Relaxed surfaces of NiGa (P6/mmm)

Miller indices refer to the conventional cell with roughly a = 4.9 Å, c = 4.0 Å. A slab's termination, or an adsorbate's site, needn't be the most stable one. Unless it was free, the lattice is the bulk crystal's, which may come from another functional.

A (0001) slab (12 Ga and 12 Ni atoms), relaxed in r2SCAN with the first 12 atoms held:
24
Lattice="4.9112 0 0 -2.4556 4.2532 0 0 0 27.9209" pbc="T T F"
Ga 2.456 1.418 10.973
Ga 0 2.835 10.973
Ga 0 0 12.965
Ni 2.456 0 12.965
Ni -1.228 2.127 12.965
Ni 1.228 2.127 12.965
Ga 2.456 1.418 14.956
Ga 0 2.835 14.956
Ga 0 0 16.948
Ni 2.456 0 16.948
Ni -1.228 2.127 16.948
Ni 1.228 2.127 16.948
Ga 2.456 1.418 6.97
Ga 0 2.835 6.97
Ga 0 0 8.923
Ni 2.456 0 8.985
Ni -1.228 2.127 8.985
Ni 1.228 2.127 8.985
Ga 2.456 1.418 18.943
Ga 0 2.835 18.943
Ni 2.456 0 20.852
Ni -1.228 2.127 20.852
Ni 1.228 2.127 20.852
Ga 0 0 21.079

A (0001) slab (24 Ga and 24 Ni atoms), relaxed in r2SCAN:
48
Lattice="4.9112 0 0 0 8.5064 0 0 0 29.9125" pbc="T T F"
Ga 0 5.869 7.02
Ga 2.456 6.891 7.02
Ga 0 0.046 8.846
Ga 2.456 4.208 8.846
Ni 2.456 0.012 8.967
Ni 0 4.242 8.967
Ni 1.228 6.38 9.032
Ni 3.683 6.38 9.032
Ni 1.228 2.127 9.056
Ni 3.683 2.127 9.056
Ga 2.456 1.385 10.961
Ga 0 2.868 10.961
Ga 0 5.664 10.979
Ga 2.456 7.095 10.979
Ga 0 -0.001 12.959
Ni 2.456 0.005 12.962
Ni 1.228 2.127 12.95
Ni 3.683 2.127 12.95
Ni 0 4.248 12.962
Ga 2.456 4.254 12.959
Ni 1.228 6.38 12.97
Ni 3.683 6.38 12.97
Ga 2.456 1.411 14.959
Ga 0 2.842 14.959
Ga 0 5.664 14.953
Ga 2.456 7.095 14.953
Ni 1.228 2.127 16.942
Ni 3.683 2.127 16.942
Ga 0 0.001 16.953
Ni 0 4.258 16.951
Ga 2.456 4.252 16.953
Ni 1.228 6.38 16.962
Ni 3.683 6.38 16.962
Ni 2.456 8.501 16.951
Ga 2.456 1.411 18.933
Ga 0 2.842 18.933
Ga 0 5.638 18.951
Ga 2.456 7.121 18.951
Ni 1.228 2.127 20.88
Ni 3.683 2.127 20.88
Ni 0 4.265 20.945
Ni 1.228 6.38 20.857
Ni 3.683 6.38 20.857
Ni 2.456 8.495 20.945
Ga 2.456 4.299 21.067
Ga 0 8.461 21.067
Ga 2.456 1.615 22.892
Ga 0 2.638 22.892

A (10-10) slab (12 Ga and 12 Ni atoms), relaxed in r2SCAN with the first 12 atoms held:
24
Lattice="3.9831 0 0 0 4.9112 0 0 0 29.575" pbc="T T F"
Ni 0 0 11.243
Ga 0 2.456 11.243
Ga 1.992 0 12.661
Ni 0 1.228 13.37
Ni 0 3.683 13.37
Ga 1.992 2.456 14.079
Ga 0 0 15.496
Ni 0 2.456 15.496
Ga 1.992 2.456 16.914
Ni 0 1.228 17.623
Ni 0 3.683 17.623
Ga 1.992 0 18.332
Ga 0 0 7.032
Ni 0 2.456 7.024
Ga 1.992 2.456 8.327
Ni 0 1.235 9.122
Ni 0 3.677 9.122
Ga 1.992 0 9.827
Ga 0 2.456 19.704
Ni 0 0 19.767
Ga 1.992 0 21.279
Ni 0 1.268 21.804
Ni 0 3.643 21.804
Ga 1.992 2.456 22.37

A (20-21) slab (18 Ga and 18 Ni atoms), relaxed in r2SCAN:
36
Lattice="4.9112 0 0 2.4556 9.0305 0 0 0 23.9851" pbc="T T F"
Ga 4.913 0.435 6.984
Ga 4.912 7.15 7.333
Ni 1.273 2.497 7.442
Ni 3.641 2.498 7.442
Ni 2.456 7.186 7.354
Ga 2.456 4.589 7.543
Ga 4.914 3.948 8.848
Ni 3.682 6.024 9.115
Ni 6.143 6.023 9.117
Ga 2.457 1.447 9.231
Ni 4.912 1.497 9.197
Ga 2.455 8.093 9.577
Ga 4.913 7.434 10.753
Ga 2.456 5.007 10.996
Ni 4.911 5.025 11.009
Ni 1.226 0.492 11.092
Ni 3.687 0.492 11.093
Ga 4.91 2.587 11.388
Ga 2.456 1.945 12.597
Ni 1.23 4.04 12.893
Ni 3.68 4.04 12.892
Ni 4.911 8.537 12.976
Ga 2.456 8.555 12.989
Ga 4.909 6.128 13.233
Ga 2.456 5.469 14.408
Ni 2.454 3.035 14.788
Ga 4.91 3.084 14.754
Ni 3.68 7.539 14.869
Ni 6.14 7.539 14.87
Ga 2.453 0.583 15.137
Ga 2.455 8.973 16.442
Ni 1.183 2.035 16.543
Ni 3.726 2.034 16.543
Ni 2.455 6.376 16.632
Ga 4.91 6.412 16.652
Ga 2.453 4.097 17.001

A (10-13) slab (54 Ga and 54 Ni atoms), relaxed in r2SCAN:
108
Lattice="4.9112 0 0 0 26.7336 0 0 0 25.3865" pbc="T T F"
Ni 1.255 24.556 7.163
Ni 3.656 24.556 7.163
Ga 0 2.873 7.518
Ga 2.456 16.114 7.518
Ga 2.456 22.486 7.477
Ga 0 9.213 7.656
Ni 0 22.642 7.738
Ga 2.456 1.968 7.779
Ni 2.456 9.335 7.786
Ga 0 15.208 7.789
Ni 1.231 7.286 8.382
Ni 3.681 7.286 8.382
Ni 1.216 20.62 8.352
Ni 3.696 20.62 8.352
Ga 2.456 26.052 8.578
Ga 2.456 5.236 8.731
Ga 0 12.643 8.664
Ga 0 18.558 8.7
Ni 0 5.25 8.891
Ni 2.456 18.586 8.868
Ga 2.456 11.289 9.024
Ga 0 24.641 9.123
Ni 1.241 3.248 9.538
Ni 3.67 3.248 9.538
Ni 1.212 16.575 9.51
Ni 3.699 16.575 9.51
Ga 2.456 8.564 9.995
Ga 0 21.895 9.973
Ni 2.456 1.181 10.145
Ga 0 1.188 10.15
Ni 0 14.548 10.206
Ga 2.456 14.537 10.168
Ga 0 7.167 10.399
Ga 2.456 20.523 10.365
Ni 1.233 12.497 10.779
Ni 3.678 12.497 10.779
Ni 1.232 25.892 10.792
Ni 3.679 25.892 10.792
Ga 0 4.474 11.206
Ga 2.456 17.825 11.171
Ga 0 10.482 11.409
Ni 2.456 10.493 11.446
Ni 0 23.859 11.424
Ga 2.456 23.856 11.393
Ga 2.456 3.129 11.633
Ga 0 16.501 11.619
Ni 1.224 8.461 12.085
Ni 3.687 8.461 12.085
Ni 1.232 21.827 12.058
Ni 3.679 21.827 12.058
Ga 2.456 0.442 12.472
Ga 0 13.76 12.485
Ni 0 6.437 12.708
Ga 2.456 6.432 12.703
Ga 0 19.802 12.683
Ni 2.456 19.797 12.678
Ga 2.456 12.474 12.902
Ga 0 25.793 12.915
Ni 1.223 4.408 13.329
Ni 3.688 4.408 13.329
Ni 1.231 17.774 13.302
Ni 3.68 17.774 13.302
Ga 2.456 9.733 13.768
Ga 0 23.105 13.753
Ni 0 15.741 13.94
Ga 0 2.378 13.993
Ni 2.456 2.376 13.963
Ga 2.456 15.752 13.978
Ga 0 8.409 14.215
Ga 2.456 21.76 14.18
Ni 1.224 0.342 14.594
Ni 3.687 0.342 14.594
Ni 1.223 13.737 14.608
Ni 3.688 13.737 14.608
Ga 0 5.711 15.021
Ga 2.456 19.068 14.987
Ga 0 11.697 15.219
Ni 2.456 11.686 15.181
Ga 2.456 25.046 15.236
Ni 0 25.053 15.241
Ga 2.456 4.34 15.413
Ga 0 17.671 15.392
Ni 1.215 22.986 15.849
Ni 3.696 22.986 15.849
Ni 1.244 9.659 15.876
Ni 3.667 9.659 15.876
Ga 2.456 1.593 16.264
Ga 0 14.945 16.363
Ni 0 7.649 16.518
Ni 2.456 20.984 16.496
Ga 2.456 7.676 16.687
Ga 2.456 13.592 16.723
Ga 0 20.998 16.655
Ga 0 0.182 16.808
Ni 1.24 5.614 17.035
Ni 3.671 5.614 17.035
Ni 1.225 18.948 17.004
Ni 3.686 18.948 17.004
Ni 2.456 3.593 17.649
Ga 2.456 11.027 17.598
Ni 0 16.9 17.6
Ga 0 24.266 17.607
Ga 2.456 17.021 17.73
Ga 0 3.748 17.91
Ga 0 10.121 17.869
Ga 2.456 23.361 17.868
Ni 1.2 1.678 18.224
Ni 3.711 1.678 18.224
